Relaxed structures from a DFT study of Zr on Si's site at the I3 (T2) stacking fault on (0001) in Si (P63/mmc)

They can include metastable forms, forms that only their symmetry keeps from distorting, and reference structures, such as a clean host or a free molecule. Many lattices were held, and may come from another functional. Learned potentials proposed many of the starting structures, and made any amorphous part.

A periodic cell with the fault and a point defect at one site (239 Si and 1 Zr atoms), relaxed in r2SCAN:
240
Lattice="11.487 -6.632 0 0 13.264 0 0 0 31.6319" pbc="T T T"
Si 5.744 -3.315 0.024
Si 9.573 -3.315 0.023
Si 0 0.001 0.023
Si 3.829 0.001 0.023
Si 7.657 0.001 0.025
Si 1.915 3.317 0.024
Si 5.743 3.317 0.026
Si 9.572 3.317 0.022
Si 0.001 6.633 0.024
Si 3.829 6.632 0.025
Si 7.658 6.633 0.022
Si 1.914 9.95 0.023
Si 5.751 -3.311 2.391
Si 9.579 -3.313 2.389
Si 0.007 0.005 2.391
Si 3.836 0.005 2.391
Si 7.664 0.006 2.392
Si 1.921 3.321 2.391
Si 5.75 3.321 2.393
Si 9.579 3.322 2.389
Si 0.007 6.638 2.391
Si 3.836 6.636 2.391
Si 7.666 6.636 2.389
Si 1.92 9.954 2.389
Si 7.667 -4.418 3.188
Si 1.922 -1.1 3.188
Si 5.751 -1.1 3.19
Si 9.58 -1.101 3.184
Si 0.008 2.216 3.188
Si 3.837 2.216 3.19
Si 7.667 2.218 3.189
Si 1.922 5.532 3.19
Si 5.753 5.532 3.189
Si 9.58 5.532 3.189
Si 3.835 8.849 3.184
Si 0.006 8.85 3.188
Si 9.587 -1.098 5.549
Si 3.842 8.853 5.548
Si 7.675 -4.417 5.555
Si 1.929 -1.097 5.556
Si 5.76 -1.096 5.557
Si 0.013 2.22 5.556
Si 3.843 2.22 5.558
Si 7.675 2.225 5.556
Si 1.93 5.537 5.557
Si 5.764 5.536 5.556
Si 9.587 5.536 5.556
Si 0.011 8.856 5.555
Si 5.759 -3.312 6.344
Si 7.678 0.014 6.345
Si 0.01 6.645 6.344
Si 3.85 6.644 6.345
Si 9.585 -3.306 6.353
Si 0.015 0.01 6.352
Si 3.843 0.008 6.354
Si 1.928 3.326 6.354
Si 5.758 3.326 6.356
Si 9.587 3.331 6.364
Si 7.677 6.639 6.363
Si 1.929 9.956 6.353
Si 5.767 -3.315 8.708
Si 9.589 -3.305 8.721
Si 0.022 0.014 8.717
Si 3.852 0.007 8.722
Si 7.693 0.02 8.709
Si 1.931 3.335 8.722
Si 5.765 3.33 8.724
Si 9.594 3.342 8.735
Si 7.69 6.639 8.735
Si 0.011 6.654 8.708
Si 3.862 6.654 8.709
Si 1.931 9.959 8.721
Si 7.678 -4.413 9.523
Si 1.931 -1.095 9.517
Si 5.786 -1.103 9.478
Si 9.596 -1.094 9.52
Si 0.016 2.222 9.517
Si 3.849 2.224 9.513
Si 7.681 2.227 9.525
Si 5.768 5.54 9.525
Si 1.937 5.565 9.478
Si 0.016 8.858 9.523
Si 3.849 8.86 9.52
Si 9.61 5.55 9.554
Si 5.805 -1.113 11.832
Si 1.938 5.587 11.831
Si 7.681 -4.416 11.895
Si 1.922 -1.096 11.885
Si 9.596 -1.093 11.893
Si 0.011 2.214 11.884
Si 3.849 2.224 11.884
Si 7.688 2.235 11.898
Si 5.778 5.543 11.897
Si 9.646 5.571 11.937
Si 0.015 8.862 11.895
Si 3.85 8.86 11.893
Si 3.886 -0.025 12.574
Si 1.92 3.381 12.574
Si 5.768 -3.308 12.683
Si 9.59 -3.304 12.692
Si 7.682 0.019 12.678
Si 5.76 3.327 12.678
Si 9.599 3.35 12.701
Si 3.856 6.646 12.678
Si 7.699 6.64 12.701
Si 0.018 6.651 12.683
Si 1.932 9.96 12.692
Si 0.076 0.046 12.796
Si 3.956 -0.24 14.87
Si 1.768 3.549 14.87
Si 9.566 -3.323 15.047
Si 7.683 0.015 15.033
Si 11.461 0.064 15.038
Si 5.735 3.313 15.028
Si 3.853 6.649 15.033
Si 1.903 9.949 15.047
Si 5.784 9.896 15.038
Si 9.614 3.395 15.053
Si 7.745 6.631 15.053
Si 0.341 0.198 15.173
Si 9.706 -5.542 15.836
Si 7.659 -2.207 15.836
Si 11.404 -2.116 15.848
Si 5.731 1.079 15.803
Si 9.572 1.181 15.835
Si 3.798 4.427 15.803
Si 7.662 4.425 15.836
Si 1.917 7.739 15.836
Si 5.807 7.702 15.835
Si 3.868 10.937 15.847
Si 0.052 11.179 15.836
Zr 2.656 1.536 16.134
Si 7.634 -2.234 18.208
Si 11.467 -2.218 18.217
Si 5.69 1.09 18.192
Si 9.533 1.09 18.207
Si 3.787 4.385 18.192
Si 7.641 4.413 18.206
Si 11.461 4.392 18.207
Si 1.881 7.73 18.208
Si 5.709 7.713 18.207
Si 9.533 7.732 18.207
Si 3.811 11.042 18.217
Si 1.739 1.006 18.469
Si 9.551 -3.327 19.011
Si 3.778 -0.017 19.038
Si 7.613 -0.023 18.995
Si 11.455 -0.008 19.009
Si 1.873 3.282 19.038
Si 5.721 3.304 18.987
Si 9.547 3.294 19.007
Si 3.785 6.607 18.995
Si 7.625 6.623 19.007
Si 1.893 9.938 19.011
Si 5.719 9.926 19.009
Si 11.331 6.544 19.125
Si 5.722 3.305 21.347
Si 9.553 -3.324 21.362
Si 3.822 -0.016 21.385
Si 7.631 -0.012 21.352
Si 11.465 -0.005 21.361
Si 1.896 3.32 21.385
Si 9.55 3.305 21.362
Si 3.804 6.617 21.352
Si 7.636 6.621 21.362
Si 11.424 6.597 21.442
Si 1.897 9.937 21.362
Si 5.727 9.934 21.361
Si 7.636 2.198 22.147
Si 5.72 5.516 22.147
Si 11.464 -4.43 22.164
Si 5.732 -1.124 22.169
Si 9.55 -1.111 22.15
Si 3.813 2.203 22.157
Si 11.467 2.203 22.156
Si 1.891 5.528 22.169
Si 9.518 5.497 22.206
Si 3.812 8.829 22.15
Si 7.64 8.831 22.156
Si 1.894 12.145 22.164
Si 11.47 -4.427 24.532
Si 5.733 -1.117 24.535
Si 9.556 -1.11 24.523
Si 3.815 2.204 24.527
Si 7.64 2.201 24.521
Si 11.472 2.205 24.527
Si 1.898 5.525 24.535
Si 5.725 5.518 24.521
Si 3.815 8.833 24.523
Si 7.645 8.834 24.527
Si 1.901 12.149 24.532
Si 9.541 5.509 24.56
Si 9.557 -3.32 25.325
Si 3.816 -0.007 25.325
Si 7.644 -0.007 25.326
Si 11.469 -0.005 25.326
Si 1.9 3.31 25.325
Si 5.73 3.309 25.323
Si 9.554 3.298 25.335
Si 3.815 6.625 25.326
Si 7.632 6.627 25.335
Si 11.468 6.622 25.326
Si 1.902 9.938 25.326
Si 5.73 9.936 25.326
Si 9.564 -3.318 27.693
Si 3.822 -0.003 27.692
Si 7.651 -0.003 27.693
Si 11.477 -0.003 27.693
Si 1.907 3.313 27.692
Si 5.736 3.313 27.691
Si 9.563 3.308 27.699
Si 3.822 6.629 27.693
Si 7.645 6.63 27.699
Si 11.479 6.628 27.693
Si 1.907 9.943 27.693
Si 5.735 9.943 27.693
Si 11.48 -4.424 28.489
Si 5.737 -1.109 28.489
Si 9.565 -1.108 28.492
Si 3.823 2.208 28.49
Si 7.649 2.207 28.494
Si 11.481 2.207 28.493
Si 1.907 5.524 28.489
Si 5.734 5.522 28.494
Si 9.564 5.523 28.489
Si 3.822 8.839 28.492
Si 7.651 8.841 28.493
Si 1.908 12.156 28.489
Si 7.657 -4.42 30.859
Si 1.914 -1.104 30.857
Si 5.743 -1.105 30.857
Si 9.572 -1.104 30.859
Si 0 2.211 30.857
Si 3.829 2.212 30.858
Si 7.656 2.211 30.86
Si 1.914 5.528 30.857
Si 5.742 5.526 30.86
Si 9.572 5.528 30.856
Si 0 8.843 30.859
Si 3.829 8.843 30.859

A periodic cell with the fault and a point defect at one site (239 Si and 1 Zr atoms), relaxed in r2SCAN:
240
Lattice="11.487 -6.632 0 0 13.264 0 0 0 31.6319" pbc="T T T"
Si 5.736 -3.312 0.018
Si 9.562 -3.311 0.015
Si 3.822 0.003 0.019
Si 7.652 0.004 0.017
Si 11.477 0.006 0.015
Si 1.907 3.32 0.017
Si 5.737 3.32 0.019
Si 9.565 3.32 0.018
Si 3.824 6.638 0.013
Si 7.652 6.637 0.019
Si 11.479 6.633 0.013
Si 1.907 9.95 0.019
Si 5.728 -3.308 2.386
Si 9.55 -3.306 2.381
Si 3.816 0.007 2.386
Si 7.647 0.006 2.383
Si 11.467 0.013 2.381
Si 1.897 3.326 2.384
Si 5.73 3.323 2.387
Si 9.558 3.325 2.386
Si 3.819 6.645 2.378
Si 7.645 6.641 2.388
Si 11.47 6.633 2.378
Si 1.9 9.954 2.388
Si 7.64 -4.412 3.189
Si 11.462 -4.419 3.163
Si 5.733 -1.097 3.182
Si 9.558 -1.097 3.19
Si 3.813 2.22 3.182
Si 7.646 2.215 3.182
Si 11.47 2.221 3.189
Si 1.9 5.547 3.163
Si 5.73 5.536 3.181
Si 9.557 5.534 3.188
Si 3.815 8.853 3.188
Si 1.899 12.166 3.181
Si 11.443 -4.418 5.522
Si 5.731 -1.095 5.549
Si 3.802 2.226 5.549
Si 7.643 2.217 5.549
Si 5.728 5.544 5.548
Si 1.89 5.563 5.522
Si 1.892 12.164 5.548
Si 7.632 -4.406 5.559
Si 9.55 -1.093 5.561
Si 11.461 2.225 5.559
Si 9.553 5.538 5.558
Si 3.809 8.854 5.558
Si 11.47 -6.62 6.35
Si 3.811 0.003 6.329
Si 1.857 3.349 6.27
Si 5.732 3.329 6.329
Si 5.718 -3.299 6.364
Si 9.548 -3.305 6.356
Si 7.635 0.013 6.368
Si 11.465 0.015 6.356
Si 9.545 3.329 6.364
Si 3.81 6.641 6.35
Si 7.64 6.648 6.356
Si 1.891 9.955 6.356
Si 1.754 3.409 8.605
Si 11.464 -6.618 8.719
Si 5.698 -3.287 8.737
Si 9.533 -3.307 8.727
Si 3.784 0.044 8.698
Si 7.632 0.015 8.745
Si 11.459 0.029 8.726
Si 5.682 3.333 8.697
Si 9.524 3.34 8.738
Si 3.806 6.645 8.72
Si 7.63 6.656 8.724
Si 1.879 9.96 8.724
Si 3.641 2.319 9.295
Si 7.62 -4.395 9.534
Si 11.444 -4.413 9.529
Si 1.893 -1.094 9.519
Si 5.698 -1.064 9.545
Si 9.554 -1.095 9.528
Si 7.599 2.23 9.545
Si 11.445 2.231 9.534
Si 5.723 5.54 9.52
Si 1.886 5.56 9.529
Si 9.546 5.552 9.527
Si 3.794 8.853 9.527
Zr 4.581 1.777 11.612
Si 7.723 -4.385 11.902
Si 5.711 -1.112 11.932
Si 9.575 -1.107 11.898
Si 0.135 2.229 11.898
Si 7.648 2.242 11.932
Si 1.965 5.401 11.898
Si 9.574 5.525 11.898
Si 5.781 5.645 11.887
Si 0 8.769 11.903
Si 3.833 8.842 11.898
Si 1.831 12.067 11.887
Si 2.257 3.117 12.562
Si 11.48 -6.621 12.688
Si 9.66 -3.312 12.683
Si 7.647 0.006 12.707
Si 9.598 3.304 12.704
Si 0.04 6.555 12.683
Si 3.815 6.632 12.689
Si 7.697 6.684 12.698
Si 1.89 9.888 12.698
Si 5.768 9.931 12.704
Si 3.683 -0.235 12.868
Si 5.875 3.561 12.868
Si 1.993 3.271 14.94
Si 9.617 -3.323 15.035
Si 0.02 -0.011 15.044
Si 0.028 6.598 15.035
Si 3.849 6.621 15.044
Si 5.772 -3.329 15.058
Si 7.676 -0.01 15.057
Si 9.598 3.299 15.059
Si 7.684 6.624 15.053
Si 1.935 9.929 15.053
Si 3.837 -0.065 15.164
Si 5.805 3.342 15.164
Si 9.597 -5.531 15.84
Si 7.694 -2.226 15.837
Si 9.604 1.082 15.837
Si 0.076 4.378 15.799
Si 1.931 7.718 15.84
Si 5.767 7.721 15.842
Si 0.026 11.042 15.842
Si 1.927 1.102 15.851
Si 5.765 1.092 15.852
Si 3.839 4.412 15.85
Si 7.723 4.43 15.907
Si 3.854 10.993 15.906
Si 9.596 -5.535 18.213
Si 7.685 -2.224 18.212
Si 1.934 1.094 18.22
Si 5.767 1.092 18.225
Si 9.598 1.089 18.212
Si 0.04 4.399 18.184
Si 3.849 4.411 18.219
Si 1.934 7.722 18.213
Si 5.767 7.72 18.217
Si 0.026 11.042 18.217
Si 7.704 4.42 18.262
Si 3.854 11.015 18.261
Si 5.78 -3.338 19.024
Si 9.607 -3.323 18.997
Si 0.02 -0.011 19.011
Si 3.848 -0.019 19.011
Si 7.683 -0.014 19.009
Si 1.94 3.302 19.015
Si 5.77 3.309 19.011
Si 9.611 3.296 19.024
Si 0.024 6.607 18.998
Si 3.849 6.621 19.011
Si 7.685 6.633 19.026
Si 1.928 9.925 19.025
Si 5.769 -3.329 21.37
Si 9.595 -3.324 21.352
Si 0.016 -0.01 21.361
Si 3.845 -0.01 21.361
Si 7.677 -0.011 21.359
Si 1.932 3.306 21.362
Si 5.761 3.307 21.361
Si 9.597 3.301 21.37
Si 0.018 6.616 21.352
Si 3.846 6.623 21.36
Si 7.677 6.629 21.371
Si 1.926 9.934 21.371
Si 7.684 -4.427 22.162
Si 1.93 -1.115 22.154
Si 5.761 -1.115 22.152
Si 9.591 -1.116 22.152
Si 0.017 2.202 22.153
Si 3.846 2.201 22.154
Si 7.675 2.201 22.153
Si 1.931 5.517 22.153
Si 5.76 5.519 22.154
Si 9.59 5.516 22.156
Si 0.018 8.823 22.162
Si 3.847 8.833 22.155
Si 7.672 -4.425 24.528
Si 1.924 -1.111 24.523
Si 5.754 -1.11 24.522
Si 9.583 -1.111 24.521
Si 0.01 2.205 24.522
Si 3.839 2.205 24.523
Si 7.668 2.205 24.522
Si 1.924 5.521 24.522
Si 5.753 5.522 24.523
Si 9.583 5.52 24.524
Si 0.011 8.833 24.528
Si 3.84 8.837 24.524
Si 5.754 -3.32 25.32
Si 9.584 -3.32 25.323
Si 0.009 -0.005 25.321
Si 3.838 -0.005 25.32
Si 7.668 -0.006 25.319
Si 1.924 3.311 25.319
Si 5.753 3.311 25.32
Si 9.581 3.309 25.32
Si 0.009 6.624 25.323
Si 3.838 6.627 25.321
Si 7.667 6.627 25.32
Si 1.924 9.943 25.32
Si 5.745 -3.316 27.687
Si 9.575 -3.317 27.689
Si 0.002 -0.001 27.688
Si 3.831 -0.001 27.687
Si 7.659 -0.001 27.686
Si 1.916 3.315 27.687
Si 5.745 3.315 27.687
Si 9.574 3.314 27.687
Si 0.002 6.63 27.689
Si 3.831 6.631 27.688
Si 7.66 6.631 27.687
Si 1.916 9.947 27.687
Si 7.659 -4.422 28.484
Si 1.916 -1.106 28.485
Si 5.745 -1.106 28.485
Si 9.573 -1.106 28.484
Si 0.002 2.21 28.486
Si 3.83 2.21 28.485
Si 7.659 2.21 28.485
Si 1.916 5.526 28.486
Si 5.746 5.526 28.485
Si 9.573 5.525 28.484
Si 0.001 8.842 28.484
Si 3.83 8.843 28.484
Si 9.565 -1.101 30.849
Si 7.65 -4.418 30.851
Si 11.48 -4.418 30.853
Si 1.91 -1.104 30.852
Si 5.738 -1.102 30.852
Si 3.823 2.214 30.852
Si 7.652 2.214 30.852
Si 11.48 2.215 30.851
Si 1.908 5.531 30.853
Si 5.739 5.53 30.852
Si 9.565 5.529 30.85
Si 3.823 8.848 30.85

A periodic cell with the fault and a point defect at one site (239 Si and 1 Zr atoms), relaxed in r2SCAN:
240
Lattice="11.487 -6.632 0 0 13.264 0 0 0 31.6319" pbc="T T T"
Si 5.744 -3.316 0.024
Si 9.574 -3.316 0.023
Si 0.002 0.001 0.026
Si 3.829 0.001 0.025
Si 7.659 0 0.024
Si 1.915 3.316 0.025
Si 5.744 3.316 0.023
Si 9.574 3.316 0.024
Si 0.001 6.632 0.024
Si 3.83 6.632 0.024
Si 7.659 6.633 0.024
Si 1.915 9.949 0.023
Si 5.744 -3.315 2.395
Si 9.574 -3.316 2.393
Si 0.002 0.001 2.396
Si 3.829 0.001 2.395
Si 7.658 0 2.395
Si 1.915 3.316 2.395
Si 5.743 3.316 2.393
Si 9.573 3.317 2.395
Si 0.001 6.632 2.395
Si 3.83 6.632 2.395
Si 7.659 6.632 2.395
Si 1.915 9.95 2.393
Si 7.66 -4.42 3.194
Si 1.916 -1.104 3.197
Si 5.743 -1.104 3.196
Si 9.573 -1.106 3.194
Si 0.002 2.211 3.197
Si 3.829 2.211 3.197
Si 7.658 2.212 3.194
Si 1.916 5.526 3.196
Si 5.745 5.526 3.194
Si 9.575 5.528 3.196
Si 0.002 8.844 3.194
Si 3.829 8.844 3.194
Si 7.662 -4.42 5.564
Si 1.915 -1.102 5.569
Si 5.743 -1.104 5.567
Si 9.575 -1.108 5.564
Si 0.003 2.21 5.569
Si 3.828 2.21 5.569
Si 7.656 2.211 5.564
Si 1.915 5.525 5.567
Si 5.743 5.524 5.564
Si 9.575 5.528 5.567
Si 0.003 8.846 5.564
Si 3.828 8.846 5.564
Si 5.745 -3.316 6.361
Si 9.577 -3.318 6.371
Si 0.002 0.001 6.374
Si 3.828 0.001 6.374
Si 7.66 0 6.361
Si 1.915 3.315 6.374
Si 5.74 3.314 6.371
Si 9.572 3.315 6.361
Si 0 6.634 6.361
Si 3.83 6.634 6.361
Si 7.657 6.632 6.361
Si 1.915 9.953 6.371
Si 5.745 -3.318 8.729
Si 9.579 -3.319 8.743
Si 0.001 0.001 8.748
Si 3.828 0.001 8.748
Si 7.661 0 8.728
Si 1.915 3.315 8.748
Si 5.738 3.313 8.743
Si 9.571 3.314 8.728
Si -0.001 6.635 8.729
Si 3.83 6.635 8.729
Si 7.655 6.632 8.728
Si 1.915 9.955 8.743
Si 7.659 -4.423 9.53
Si 5.749 -1.109 9.527
Si 9.575 -1.105 9.53
Si 7.658 2.209 9.53
Si 1.915 5.534 9.527
Si 5.742 5.527 9.53
Si 9.567 5.524 9.527
Si -0.001 8.845 9.53
Si 3.831 8.844 9.53
Si 1.915 -1.098 9.561
Si 0.006 2.208 9.561
Si 3.824 2.208 9.561
Si 1.915 -1.103 11.949
Si 5.765 -1.118 11.894
Si 9.575 -1.104 11.899
Si 0.002 2.21 11.949
Si 3.827 2.209 11.949
Si 7.658 2.208 11.899
Si 11.485 2.212 11.899
Si 5.741 5.528 11.899
Si 9.551 5.514 11.894
Si 1.915 5.552 11.894
Si 3.831 8.844 11.899
Si 7.658 8.84 11.899
Si 9.564 -3.312 12.705
Si 3.87 -0.024 12.734
Si 7.666 0.001 12.703
Si 11.481 0.006 12.703
Si 5.751 3.32 12.705
Si 9.569 3.308 12.703
Si 1.914 3.364 12.734
Si 3.834 6.638 12.703
Si 7.65 6.633 12.703
Si 11.446 6.608 12.733
Si 1.914 9.938 12.705
Si 5.746 9.94 12.703
Zr 1.914 1.104 14.92
Si 9.563 -3.31 15.049
Si 5.755 3.322 15.049
Si 1.915 9.936 15.049
Si 4.102 -0.158 15.102
Si 7.709 -0.011 15.052
Si 11.47 0.05 15.052
Si 9.537 3.276 15.052
Si 1.915 3.631 15.102
Si 11.212 6.473 15.101
Si 7.606 6.621 15.052
Si 3.845 6.682 15.052
Si 5.779 9.908 15.052
Si 7.655 -2.209 15.854
Si 11.413 -2.126 15.871
Si 5.854 1.127 15.871
Si 9.572 1.105 15.858
Si 11.451 4.314 15.871
Si 7.662 4.423 15.854
Si 3.904 4.505 15.871
Si 1.914 7.733 15.854
Si 5.743 7.737 15.858
Si 9.462 7.759 15.871
Si 3.866 10.946 15.871
Si 1.915 1.105 17.838
Si 3.834 -2.206 18.23
Si 7.658 -2.211 18.225
Si 5.742 1.098 18.23
Si 9.573 1.105 18.225
Si 0.007 4.423 18.231
Si 3.823 4.423 18.23
Si 7.659 4.422 18.225
Si 11.482 4.426 18.231
Si 1.915 7.737 18.225
Si 5.744 7.737 18.225
Si 9.574 7.73 18.231
Si 0.074 0.042 18.919
Si 3.756 0.042 18.919
Si 1.915 3.231 18.919
Si 5.744 -3.315 19.018
Si 9.573 -3.316 19.009
Si 7.658 -0.001 19.018
Si 5.744 3.316 19.009
Si 9.573 3.316 19.018
Si 0.001 6.632 19.018
Si 3.829 6.632 19.018
Si 7.658 6.631 19.018
Si 1.915 9.948 19.009
Si 0.018 0.01 21.292
Si 3.812 0.01 21.292
Si 1.915 3.296 21.292
Si 5.745 -3.316 21.364
Si 9.575 -3.318 21.359
Si 7.659 -0.002 21.364
Si 5.741 3.314 21.358
Si 9.571 3.316 21.364
Si 0.001 6.633 21.364
Si 3.828 6.633 21.364
Si 7.657 6.63 21.364
Si 1.915 9.951 21.359
Si 1.915 -1.095 22.13
Si 5.725 -1.095 22.125
Si 0.01 2.205 22.13
Si 3.82 2.205 22.13
Si 1.915 5.505 22.125
Si 9.592 5.538 22.125
Si 7.661 -4.421 22.154
Si 9.574 -1.108 22.154
Si 7.656 2.211 22.154
Si 5.743 5.524 22.154
Si 0.002 8.844 22.154
Si 3.828 8.844 22.154
Si 7.659 -4.42 24.523
Si 1.915 -1.101 24.505
Si 5.736 -1.1 24.503
Si 9.572 -1.106 24.523
Si 0.004 2.209 24.505
Si 3.827 2.209 24.505
Si 7.659 2.212 24.523
Si 1.915 5.517 24.502
Si 5.745 5.526 24.523
Si 9.582 5.532 24.503
Si 0.002 8.842 24.523
Si 3.829 8.842 24.523
Si 5.743 -3.311 25.313
Si 9.577 -3.319 25.315
Si 0.004 0.002 25.313
Si 3.826 0.002 25.312
Si 7.653 -0.002 25.313
Si 1.915 3.312 25.312
Si 5.74 3.313 25.315
Si 9.574 3.321 25.314
Si 0.005 6.628 25.313
Si 3.825 6.628 25.313
Si 7.664 6.63 25.314
Si 1.915 9.953 25.315
Si 5.744 -3.314 27.684
Si 9.575 -3.317 27.685
Si 0.002 0.001 27.683
Si 3.829 0.001 27.683
Si 7.657 -0.001 27.684
Si 1.915 3.315 27.683
Si 5.742 3.315 27.685
Si 9.573 3.318 27.684
Si 0.003 6.631 27.684
Si 3.828 6.631 27.684
Si 7.661 6.631 27.684
Si 1.915 9.951 27.685
Si 7.659 -4.421 28.483
Si 1.916 -1.104 28.486
Si 5.743 -1.104 28.486
Si 9.574 -1.105 28.483
Si 0.002 2.21 28.486
Si 3.829 2.21 28.486
Si 7.659 2.211 28.483
Si 1.915 5.525 28.486
Si 5.744 5.527 28.483
Si 9.575 5.528 28.487
Si 0.001 8.843 28.483
Si 3.83 8.843 28.483
Si 7.659 -4.421 30.855
Si 1.916 -1.104 30.856
Si 5.744 -1.104 30.857
Si 9.574 -1.105 30.855
Si 0.002 2.211 30.856
Si 3.83 2.211 30.856
Si 7.659 2.211 30.855
Si 1.916 5.526 30.857
Si 5.745 5.527 30.855
Si 9.574 5.528 30.857
Si 0.001 8.843 30.855
Si 3.83 8.843 30.855
